Relaxed structures from a DFT study of an ordered monolayer of the carboxylic acid C19H38O2 (R-COOH → RCOO* + ½ H2, R = octadecyl) on bare Cu(100)

They can include metastable forms, forms that only their symmetry keeps from distorting, and reference structures, such as a clean host or a free molecule. Many lattices were held, and may come from another functional. Learned potentials proposed many of the starting structures, and made any amorphous part.

A slab (19 C, 16 Cu, 37 H and 2 O atoms), relaxed in rev-vdW-DF2 with the first 8 atoms held:
74
Lattice="2.5175 5.035 0 -5.035 0 0 0 0 48" pbc="T T F"
Cu -3.776 1.259 1
Cu -1.259 1.259 1
Cu -1.259 3.776 1
Cu 1.259 3.776 1
Cu -2.518 0 2.78
Cu 0 0 2.78
Cu -2.518 2.518 2.78
Cu 0 2.518 2.78
Cu -3.779 1.27 4.625
Cu -1.256 1.277 4.639
Cu 1.279 3.76 4.648
Cu -1.272 3.753 4.668
Cu 0.019 5.018 6.341
Cu -2.514 2.534 6.534
Cu -0.005 2.573 6.485
Cu -2.522 5.014 6.454
O 0.15 1.305 8.081
O -2.751 1.926 8.484
C -3.766 1.214 8.742
H 0.743 4.388 9.439
H -1.796 4.341 9.48
C -3.734 0.176 9.839
C 0.171 4.777 10.303
H -4.316 0.586 10.687
H -1.784 0.62 10.67
H -0.466 2.828 10.98
H -2.993 2.84 11.183
C 0.065 3.709 11.393
C 1.405 3.265 11.981
H -0.577 4.089 12.212
H 1.948 4.153 12.363
H 0.682 1.371 12.748
H -1.83 1.349 12.938
C -3.792 2.252 13.117
C -2.473 1.782 13.729
H 0.609 2.693 13.91
H -1.918 2.657 14.124
H -0.699 4.916 14.45
H 1.816 4.888 14.697
C -2.664 0.756 14.848
C -1.358 0.279 15.481
H -3.316 1.187 15.633
H -0.809 1.15 15.891
H 0.406 3.407 16.176
H -2.119 3.377 16.453
C 0.952 4.279 16.588
C -2.783 3.798 17.233
H 0.291 4.705 17.368
H -2.239 4.667 17.653
H -3.544 1.888 17.909
H -1.036 1.854 18.206
C -3.001 2.757 18.331
C -1.706 2.272 18.983
H 1.367 3.177 19.109
H -1.165 3.14 19.41
H -2.47 0.359 19.65
H 0.034 0.324 19.965
C -1.931 1.228 20.077
C -0.639 0.744 20.737
H -2.603 1.646 20.851
H -0.099 1.612 21.164
H 1.111 3.868 21.401
H -1.419 3.838 21.724
C 1.649 4.736 21.832
C -2.098 4.25 22.495
H -1.543 0.119 22.603
H -4.081 0.08 22.936
H -2.865 2.336 23.138
H -0.349 2.29 23.493
C -2.331 3.198 23.58
C -1.039 2.718 24.238
H -3.01 3.612 24.348
H -0.514 3.553 24.731
H -1.23 1.946 25

A slab (19 C, 16 Cu, 37 H and 2 O atoms), relaxed in rev-vdW-DF2 with the first 8 atoms held:
74
Lattice="5.035 0 0 0 5.035 0 0 0 48" pbc="T T F"
Cu 1.259 1.259 1
Cu 3.776 1.259 1
Cu 1.259 3.776 1
Cu 3.776 3.776 1
Cu 0 0 2.78
Cu 2.518 0 2.78
Cu 0 2.518 2.78
Cu 2.518 2.518 2.78
Cu 1.242 1.257 4.627
Cu 1.246 3.778 4.625
Cu 3.788 3.768 4.644
Cu 3.8 1.271 4.658
Cu 2.522 0.019 6.331
Cu 2.55 2.517 6.452
Cu 5.012 2.505 6.465
Cu 4.991 5.03 6.541
O 1.211 2.669 8.084
O 0.492 4.769 8.498
C 1.241 3.778 8.758
H 3.454 2.136 9.415
H 3.045 4.601 9.467
C 2.276 3.899 9.852
C 2.925 2.585 10.277
H 2.138 1.863 10.56
H 1.808 4.419 10.706
H 5.004 0.946 11.098
H 4.714 3.458 11.129
C 3.901 2.773 11.437
C 4.495 1.458 11.939
H 3.673 0.786 12.252
H 3.387 3.282 12.277
H 1.272 2.289 12.788
H 1.482 4.805 12.859
C 0.43 1.645 13.106
C 0.977 0.335 13.667
H 4.955 2.203 13.918
H 0.135 4.729 13.994
H 2.793 1.171 14.499
H 3.008 3.694 14.57
C 1.952 0.529 14.827
C 2.502 4.252 15.383
H 1.449 1.089 15.64
H 1.662 3.608 15.708
H 4.314 0.058 16.22
H 4.544 2.582 16.278
C 3.477 4.444 16.544
C 4.034 3.133 17.094
H 3.198 2.483 17.415
H 2.97 4.997 17.361
H 0.806 3.979 17.936
H 1.044 1.467 17.996
C 5.005 3.327 18.257
C 0.531 2.018 18.809
H 4.731 1.366 19.132
H 4.495 3.877 19.073
H 2.336 2.869 19.649
H 2.576 0.358 19.731
C 1.5 2.219 19.973
C 2.06 0.916 20.538
H 0.987 2.776 20.782
H 1.225 0.266 20.864
H 3.863 1.773 21.372
H 4.102 4.299 21.494
C 3.025 1.13 21.704
C 3.581 4.869 22.289
H 2.512 1.698 22.504
H 2.744 4.225 22.621
H 0.343 0.697 23.123
H 0.575 3.202 23.289
C 4.539 0.061 23.459
C 0.047 3.798 24.053
H 4.018 0.638 24.245
H 4.267 3.171 24.449
H 0.755 3.991 24.875
